Relaxed point defects in GeSn3O8 (Immm)

Each is one defect in a periodic cell, named by the atoms that it adds and removes. Nearby atoms may have rearranged, and its site needn't be the most stable one. Unless it was free, the lattice is the bulk crystal's, which may come from another functional.

Ge in place of one O atom (Ge9O63Sn24, charge +5, atomic moments summing to 0.7 μB), loosely relaxed in r2SCAN:
96
Lattice="6.6092 -6.6273 6.2382 6.6092 6.6273 6.2382 -6.6092 -6.6273 6.2382" pbc="T T T"
O 0.04 -1.107 1.411
O -1.336 -3.277 3.091
O 1.344 -3.256 3.13
O 1.986 0.075 3.14
Sn 0.014 -0.027 3.209
O 3.338 -1.991 4.512
O -3.239 -4.553 4.562
O 3.289 -4.496 4.617
O 3.437 2.09 4.635
Sn -0.025 -3.31 4.666
Sn 3.299 0.063 4.701
O -0.064 -1.256 4.806
O -4.587 -6.602 6.224
Sn -3.235 -3.302 6.178
O -1.298 -3.294 6.241
O 1.267 -3.309 6.248
Sn 3.194 -3.072 6.165
O 1.942 -0.066 6.245
Ge 6.573 0.014 6.25
O -1.979 -6.601 6.278
Ge -0.071 -6.614 6.26
O 4.616 -0.057 6.285
O 5.295 3.388 6.31
O 4.612 -6.421 6.418
O 5.237 -3.473 6.372
Ge 5.014 -4.953 7.387
O 0.072 -7.869 7.727
O 0.019 -5.397 7.727
O -0.018 -1.269 7.696
O 6.553 -1.223 7.734
O 6.611 1.251 7.688
Sn 2.957 -6.832 7.846
Sn -3.299 -6.597 7.844
Sn -0.041 -3.337 7.775
Sn 3.254 0.041 7.824
Sn 6.639 3.308 7.805
O 3.336 -4.558 7.902
O -3.386 -4.504 7.915
Sn 7.434 -2.955 7.898
O 3.282 2.071 7.918
O 3.304 -2.097 7.989
O 6.606 -4.961 8.101
O 4.586 -6.459 9.162
Ge -3.314 -9.924 9.343
O -1.353 -3.285 9.334
O 4.599 0.001 9.326
O 1.329 -9.979 9.408
Sn -0.067 -6.683 9.4
O -2.027 -6.568 9.379
O 1.234 -3.388 9.379
O 1.976 -0.012 9.406
O 8.568 -0.004 9.365
Sn 6.578 0.084 9.398
Ge 3.302 3.28 9.371
O 1.932 -6.556 9.482
Ge -3.191 -3.3 9.452
Ge 3.01 -3.209 9.451
O 8.14 -3.281 9.666
O 3.354 -8.661 10.769
O 3.395 -4.488 10.756
O 3.314 -2.033 10.828
Sn -0.053 -9.985 10.929
Sn 3.356 -6.592 10.916
O 10.056 -1.995 10.9
O -0.021 -1.353 10.907
Sn 3.374 0.038 10.897
Sn 9.872 0.064 10.894
O -0.078 -5.421 11.043
Sn -0.104 -3.41 10.963
Sn 6.546 -3.298 10.986
O 6.526 -1.21 11.029
O -0.081 -7.931 11.09
O 6.542 -5.393 11.062
O 6.569 1.278 11.057
O 1.362 -10.063 12.345
Ge 0.255 -0.274 12.287
O 1.936 -6.618 12.446
O 1.291 -3.253 12.445
O 8.515 0.005 12.427
O 4.622 -6.635 12.503
Ge 6.586 -6.636 12.506
Sn 3.3 -3.283 12.516
O 7.899 -3.303 12.49
Sn 9.891 -3.321 12.502
O 5.278 -3.287 12.556
O 6.612 -5.386 13.93
Sn 3.243 -6.579 14.033
O 3.004 -8.706 14.123
Sn 6.629 -3.322 14.06
O 3.247 -4.536 14.151
O 9.88 -2.123 14.172
O 3.285 -2.033 14.16
Sn 6.576 -6.623 15.544
O 4.569 -6.624 15.584
O 5.249 -3.356 15.615
O 6.547 -5.479 17.351

Sn in place of one O atom (Ge8O63Sn25, charge +2), loosely relaxed in r2SCAN:
96
Lattice="6.6092 -6.6273 6.2382 6.6092 6.6273 6.2382 -6.6092 -6.6273 6.2382" pbc="T T T"
O 0.063 -1.375 1.668
O 2.043 -0.006 3.092
Sn 0.017 -0.014 3.191
O 3.343 -4.579 4.548
O -3.346 -4.59 4.589
O 3.357 -2.085 4.606
O 3.327 2.061 4.563
Sn 0.02 -3.326 4.696
Sn 3.302 -0.007 4.689
O 0.036 -1.262 4.813
O 4.521 -6.508 6.235
Ge 6.115 -5.644 6.236
O 5.386 -3.685 6.235
O 1.329 -3.354 6.234
Sn 3.318 -3.364 6.234
Sn -3.306 -3.326 6.233
O -1.301 -3.333 6.234
Ge 0.018 -0.001 6.234
O 1.967 0.011 6.234
O 4.669 0.032 6.234
Sn 3.329 3.296 6.234
O 5.345 3.301 6.235
O 0.033 -7.868 7.69
O 0.018 -5.39 7.688
O 0.036 -1.262 7.655
O 6.597 -1.204 7.659
O 6.674 1.24 7.68
Sn 3.257 -6.652 7.837
Sn -3.138 -6.628 7.834
Sn 0.019 -3.326 7.772
Sn 3.302 -0.008 7.78
O -3.348 -4.591 7.876
O 3.343 -4.579 7.921
Sn 6.654 -3.178 7.872
O 3.356 -2.087 7.863
O 3.326 2.06 7.904
Sn 6.565 3.235 7.858
O 6.467 -5.18 8.018
O 1.386 -9.867 9.309
O -1.347 -9.793 9.305
Sn 0.036 -6.62 9.34
O -1.364 -3.385 9.297
O 1.363 -3.392 9.328
Ge 3.314 -3.322 9.347
Sn 0.015 -0.015 9.279
O 4.66 -0.005 9.297
O 8.615 -0.024 9.312
Ge 3.313 3.307 9.348
O 2.008 -6.651 9.396
O 4.613 -6.693 9.36
O -1.946 -6.631 9.412
Ge -3.297 -3.32 9.358
O 5.263 -3.165 9.401
O 7.997 -3.239 9.397
O 2.041 -0.006 9.374
Sn 6.643 0.008 9.369
O 5.246 3.243 9.409
O 7.974 3.238 9.379
Sn 0.045 -9.806 10.836
O 3.284 -8.724 10.819
O 3.317 -4.576 10.814
Sn -0.046 -3.392 10.849
O 3.265 -2.078 10.821
O 9.976 -2.075 10.821
O 0.062 -1.374 10.802
Sn 3.34 -6.656 10.921
Sn 6.633 -3.312 10.929
Sn 3.466 -0.002 10.874
Sn 9.866 -0.024 10.87
O -0.012 -7.832 11.048
O 0.064 -5.387 11.028
O 6.617 -5.378 11.045
O 6.642 -1.24 11.018
O 6.627 1.238 11.02
O 1.269 -10.033 12.473
Ge 0.016 -6.593 12.473
O 1.982 -6.63 12.472
O 4.673 -6.643 12.474
Sn 3.354 -3.381 12.473
O 5.329 -3.283 12.472
O 7.941 -3.31 12.472
O 1.299 -3.055 12.472
Sn 1.15 -0.841 12.472
O 4.737 -0.002 12.473
Ge 6.674 -0.008 12.473
O 8.569 -0.006 12.473
O 6.616 -5.378 13.901
Sn 3.337 -6.655 14.024
Sn 6.632 -3.312 14.013
O 3.283 -8.725 14.126
O 3.317 -4.574 14.133
O 3.265 -2.074 14.123
O 9.975 -2.076 14.124
O 4.612 -6.693 15.584
Ge 3.315 -3.32 15.598
O 6.469 -5.182 16.928

Sn in place of one O atom (Ge8O63Sn25, charge +4), loosely relaxed in r2SCAN:
96
Lattice="6.6092 -6.6273 6.2382 6.6092 6.6273 6.2382 -6.6092 -6.6273 6.2382" pbc="T T T"
O -0.044 -1.17 1.435
O 1.327 -3.245 3.095
O 1.965 0.026 3.076
Sn -0.007 -0.123 3.215
O -3.348 -4.628 4.522
O 3.195 -4.599 4.534
O 3.296 -2.074 4.56
O 3.302 2.017 4.602
Sn 0.026 -3.329 4.67
Sn 3.24 -0.026 4.664
O -0.014 -1.287 4.835
O 4.655 -6.584 6.248
Sn -3.205 -3.486 6.156
O -1.259 -3.355 6.226
O 1.3 -3.346 6.247
Sn 3.259 -3.293 6.192
Ge 0.009 0.003 6.249
O 1.923 -0.045 6.24
O 4.559 0.063 6.223
Ge 6.427 0.077 6.217
Sn 3.286 3.263 6.247
O 5.3 3.317 6.219
O -4.706 -6.613 6.27
O 5.273 -3.377 6.258
O -0.045 -7.897 7.687
O 0.003 -5.419 7.692
O -0.072 -1.26 7.688
O 6.275 -1.15 7.695
O 6.608 1.285 7.676
Sn -3.286 -6.66 7.803
Sn 3.228 -6.746 7.797
Sn 5.697 -4.539 7.841
Sn 0.013 -3.34 7.791
Sn 7.992 -2.008 7.821
Sn 3.248 -0.039 7.804
Sn 6.577 3.34 7.787
O -3.256 -4.582 7.912
O 3.498 -4.624 7.877
O 3.253 -2.117 7.903
O 3.259 2.033 7.905
O 8.532 -0.27 9.19
O 4.59 -6.616 9.341
O 1.355 -3.397 9.338
O 8.022 -3.308 9.338
Ge 3.272 3.269 9.342
Ge -3.303 -9.93 9.357
O 1.315 -9.946 9.379
Sn -0.038 -6.674 9.354
O 1.967 -6.676 9.363
O -2.027 -6.623 9.385
Ge -3.163 -3.441 9.429
O -1.3 -3.378 9.366
Ge 3.246 -3.302 9.402
O 5.191 -3.33 9.394
O 1.959 -0.054 9.356
O 4.527 0.007 9.367
Sn 6.484 0.148 9.397
O 5.26 3.281 9.363
O 3.313 -8.753 10.813
O 3.213 -4.608 10.847
O 3.255 -2.083 10.824
O 9.962 -2.108 10.805
Sn 3.254 -6.688 10.916
Sn 0.036 -3.376 10.925
Sn 6.602 -3.304 10.893
O -0.02 -1.322 10.922
Sn 3.241 -0.046 10.917
Sn 9.847 -0.048 10.898
Sn 0.003 -9.947 10.967
O 0.049 -5.41 11.025
O 6.637 -5.395 11.012
O 6.573 -1.226 10.981
O -0.055 -7.882 11.076
O 6.655 1.256 11.053
Ge 0.006 -0.194 12.326
O 4.655 -6.605 12.415
Sn 3.302 -3.308 12.473
O 5.295 -3.338 12.457
O 7.895 -3.302 12.462
O 1.295 -3.241 12.495
O 8.548 -0.058 12.464
O 4.613 0.021 12.452
Ge 6.573 -0.034 12.485
O 1.349 -9.969 12.563
O 1.934 -6.897 12.623
O 6.554 -5.389 13.922
Sn 3.478 -6.493 14.019
Sn 6.585 -3.324 14.032
O 3.391 -8.718 14.108
O 3.242 -4.531 14.143
O 3.332 -2.075 14.144
O 9.922 -2.124 14.142
O 4.594 -6.611 15.643
Sn 6.597 -6.62 15.559
O 5.253 -3.362 15.628
O 6.624 -5.419 17.292

Sn in place of one O atom (Ge8O63Sn25, charge +6), loosely relaxed in r2SCAN:
96
Lattice="6.6092 -6.6273 6.2382 6.6092 6.6273 6.2382 -6.6092 -6.6273 6.2382" pbc="T T T"
O -0.061 -1.029 1.401
O 1.876 0.219 2.902
O -1.331 -3.165 3.127
O 1.322 -3.224 3.092
Sn -0.101 -0.278 3.311
O -3.246 -4.521 4.55
O 3.212 2.122 4.48
O 3.247 -4.57 4.55
O 3.279 -2.044 4.553
Sn 0.032 -3.399 4.67
Sn 3.268 0.035 4.685
O 0.053 -1.357 4.917
O 4.585 -6.589 6.213
O -1.263 -3.379 6.228
Sn 3.256 -3.362 6.18
O 1.308 -3.347 6.235
O 1.973 0 6.245
O 4.669 0.022 6.21
O 5.298 3.411 6.194
O 5.313 -3.588 6.269
Ge 0.002 -0.028 6.295
O -4.619 -6.417 6.42
O -0.095 -7.917 7.693
O -0.022 -5.456 7.69
Sn 8.091 -4.876 7.719
O 0.009 -1.296 7.687
O 6.719 -1.125 7.673
O 6.587 1.291 7.676
Sn -2.956 -6.817 7.769
Sn 3.247 -6.609 7.805
Sn 0.035 -3.382 7.763
Sn 3.338 0.074 7.777
Sn 6.557 3.314 7.793
O -3.174 -4.573 7.903
O 3.257 -4.535 7.913
O 3.584 -2.079 7.858
O 3.366 2.109 7.889
Sn 5.659 -2.688 7.969
O 7.361 -3.559 8.986
O 4.605 -6.482 9.336
O 1.328 -3.268 9.323
O 4.65 -0.085 9.328
Sn 0.018 -0.023 9.287
O 2.023 -0.001 9.317
O 8.619 -0.001 9.31
O -1.335 -9.99 9.417
Sn 0.032 -6.706 9.37
O -1.983 -6.601 9.447
O 2.001 -6.637 9.365
O -1.212 -3.38 9.373
Ge -2.981 -3.224 9.398
Sn 6.648 0.092 9.369
Ge 9.925 3.282 9.369
Ge 3.137 -3.362 9.464
O 4.983 -3.41 9.639
O 3.291 -8.632 10.746
O 9.886 -2.058 10.775
Sn 3.273 -6.583 10.929
O 3.071 -4.566 10.893
O 3.144 -2.023 10.89
O 0.026 -1.356 10.885
O 6.671 -1.318 10.943
Sn 3.313 0.037 10.864
Sn 9.853 0.009 10.873
Sn 0.038 -9.984 10.955
O 6.63 -5.475 11.031
O 0.042 -5.412 10.998
Sn 0.092 -3.405 10.951
Sn 6.57 -3.405 10.958
O 6.653 1.21 11.041
O 0.016 -7.925 11.079
Ge -0.249 -0.264 12.235
Sn 3.41 -9.774 12.377
Ge 0.034 -6.565 12.449
O 4.714 -0.05 12.356
O 1.371 -10.095 12.542
O 1.971 -6.651 12.502
O 4.652 -6.685 12.461
O 5.278 -3.37 12.499
Sn 3.286 -3.332 12.51
O 7.895 -3.349 12.474
Sn 9.888 -3.282 12.468
O 1.281 -3.193 12.549
Ge 6.665 -0.079 12.454
O 8.565 -0.053 12.464
O 6.605 -5.399 13.926
Sn 3.34 -6.607 14.037
Sn 6.587 -3.35 14.056
O 9.904 -2.037 14.127
O 3.325 -8.737 14.178
O 3.295 -4.56 14.163
O 3.326 -2.11 14.175
O 4.625 -6.656 15.617
O 7.954 -3.35 15.61
Ge 9.896 -3.287 15.56
O 6.658 -5.48 17.313

Sn in place of one O atom (Ge8O63Sn25, charge +3, atomic moments summing to 0.8 μB), loosely relaxed in r2SCAN:
96
Lattice="6.6092 -6.6273 6.2382 6.6092 6.6273 6.2382 -6.6092 -6.6273 6.2382" pbc="T T T"
O 0.024 -1.352 1.619
O 2.041 -0.029 3.095
Sn 0.018 -0.027 3.185
O -3.359 -4.583 4.591
O 3.334 -4.585 4.565
O 3.372 -2.089 4.603
O 3.316 2.061 4.563
Sn 0.011 -3.327 4.694
Sn 3.3 -0.006 4.697
O 0.016 -1.265 4.81
O -1.926 -6.615 6.234
O 4.522 -6.556 6.234
Ge 5.994 -5.563 6.235
O 5.379 -3.714 6.234
Sn -3.3 -3.311 6.233
O -1.304 -3.343 6.234
O 1.313 -3.347 6.234
Sn 3.291 -3.349 6.235
Ge 0.017 -0.002 6.235
O 1.962 -0.013 6.234
O 4.669 0.041 6.234
Sn 3.329 3.296 6.234
O 5.344 3.286 6.234
O -0.005 -7.869 7.692
O 0.006 -5.394 7.685
O 0.015 -1.265 7.659
O 6.58 -1.202 7.659
O 6.688 1.242 7.678
Sn 3.231 -6.659 7.839
Sn 0.01 -3.327 7.773
Sn 3.301 -0.006 7.772
Sn -3.133 -6.611 7.863
O 6.619 -5.226 7.917
O -3.361 -4.584 7.876
O 3.335 -4.585 7.904
Sn 6.683 -3.169 7.874
O 3.372 -2.09 7.866
O 3.316 2.062 7.905
Sn 6.557 3.234 7.856
O -1.333 -9.867 9.327
O 1.39 -9.863 9.304
Sn 0.034 -6.614 9.344
O 4.619 -6.637 9.34
O -1.364 -3.386 9.301
O 1.36 -3.361 9.331
Ge 3.313 -3.324 9.344
Sn 0.018 -0.027 9.284
O 4.663 0.006 9.278
O 8.612 -0.034 9.304
Ge 3.317 3.31 9.345
O 2.004 -6.66 9.404
O -1.945 -6.621 9.43
Ge -3.293 -3.318 9.362
O 5.277 -3.237 9.38
O 7.999 -3.236 9.403
O 2.04 -0.031 9.371
Sn 6.642 0.013 9.364
O 5.246 3.242 9.404
O 7.97 3.267 9.375
Ge 9.922 3.303 9.364
Sn 0.074 -9.796 10.833
O 3.303 -8.717 10.81
O 3.305 -4.566 10.806
Sn -0.052 -3.393 10.849
O 3.278 -2.062 10.833
O 9.983 -2.074 10.82
Sn 3.473 0.016 10.844
Sn 3.349 -6.649 10.92
Sn 6.635 -3.318 10.933
O 0.023 -1.351 10.85
Sn 9.838 -0.032 10.868
O -0.029 -7.83 11.048
O 0.078 -5.385 11.029
O 6.637 -5.383 11.033
O 6.604 -1.241 11.016
O 6.615 1.233 11.022
O 1.277 -9.97 12.473
Ge 0.022 -6.59 12.473
O 1.991 -6.638 12.473
O 4.678 -6.618 12.474
Sn 3.365 -3.388 12.473
O 5.334 -3.312 12.472
O 7.943 -3.293 12.472
O 1.305 -3.059 12.472
Sn 1.178 -0.905 12.472
Ge 6.653 -0.013 12.473
O 8.555 -0.021 12.473
O 6.637 -5.383 13.912
Sn 3.348 -6.649 14.027
Sn 6.635 -3.317 14.011
O 3.302 -8.717 14.135
O 3.304 -4.566 14.14
O 3.279 -2.06 14.113
O 9.983 -2.074 14.125
O 4.619 -6.637 15.607
O 6.624 -5.227 17.031

Sn in place of one O atom (Ge8O63Sn25, charge +5, atomic moments summing to 0.8 μB), loosely relaxed in r2SCAN:
96
Lattice="6.6092 -6.6273 6.2382 6.6092 6.6273 6.2382 -6.6092 -6.6273 6.2382" pbc="T T T"
O -0.055 -1.128 1.419
O 1.936 0.14 2.955
O 1.328 -3.252 3.101
O -1.336 -3.218 3.125
Sn -0.077 -0.237 3.273
O 3.207 2.109 4.496
O 3.263 -4.576 4.555
O -3.274 -4.541 4.554
O 3.29 -2.055 4.558
Sn 0.016 -3.379 4.675
Sn 3.27 0.023 4.678
O 0.025 -1.338 4.887
O 4.626 -6.599 6.227
O -1.288 -3.384 6.232
Sn 3.251 -3.365 6.183
O 1.299 -3.316 6.239
O 1.976 -0.027 6.249
O 4.669 0.026 6.211
O 5.296 3.374 6.193
O 5.304 -3.545 6.263
Ge 0.003 -0.022 6.283
O -4.639 -6.467 6.372
O -0.065 -7.912 7.69
O -0.01 -5.442 7.69
Sn 7.887 -4.874 7.734
O -0.004 -1.286 7.685
O 6.724 -1.091 7.671
O 6.595 1.304 7.675
Sn -3.042 -6.794 7.783
Sn 3.262 -6.624 7.801
Sn 0.012 -3.368 7.765
Sn 3.341 0.066 7.781
Sn 6.57 3.326 7.787
O -3.324 -4.581 7.899
O 3.239 -4.545 7.908
O 3.604 -2.088 7.872
O 3.347 2.096 7.892
Sn 5.701 -2.669 7.969
O 7.528 -3.379 9.08
O 4.605 -6.516 9.338
O 1.324 -3.263 9.321
O 4.658 -0.076 9.333
Sn 0.021 -0.016 9.297
O 2.028 -0.033 9.32
O 8.629 0.004 9.323
O -1.334 -9.98 9.409
Sn 0.029 -6.698 9.361
O 2.004 -6.651 9.36
O -1.982 -6.593 9.424
O -1.265 -3.389 9.358
Ge -3.065 -3.245 9.381
Sn 6.658 0.119 9.378
Ge 9.923 3.28 9.367
Ge 3.153 -3.382 9.452
O 5.03 -3.483 9.595
O 3.296 -8.654 10.762
O 9.879 -2.066 10.775
Sn 0.037 -9.972 10.95
Sn 3.28 -6.605 10.925
O 3.099 -4.582 10.879
Sn 0.06 -3.382 10.934
O 3.194 -2.052 10.863
O 0.018 -1.334 10.911
Sn 3.316 0.018 10.875
Sn 9.887 0 10.88
O 6.655 -5.46 11.022
O 0.046 -5.398 10.986
Sn 6.601 -3.381 10.951
O 6.651 -1.288 10.961
O 0.012 -7.908 11.073
O 6.647 1.228 11.055
Ge -0.167 -0.224 12.284
Sn 3.372 -9.819 12.395
Ge 0.035 -6.544 12.441
O 4.694 -0.038 12.395
O 1.339 -10.053 12.547
O 4.657 -6.66 12.459
O 1.973 -6.637 12.495
O 5.289 -3.366 12.485
Sn 3.293 -3.343 12.5
O 7.904 -3.338 12.484
Sn 9.897 -3.294 12.467
O 1.287 -3.219 12.52
Ge 6.657 -0.067 12.463
O 8.578 -0.043 12.46
O 6.617 -5.398 13.923
Sn 3.34 -6.616 14.035
Sn 6.588 -3.346 14.05
O 9.919 -2.051 14.128
O 3.344 -8.728 14.162
O 3.304 -4.566 14.159
O 3.331 -2.116 14.165
O 4.63 -6.652 15.608
O 7.955 -3.339 15.605
Ge 9.9 -3.298 15.567
O 6.654 -5.458 17.288
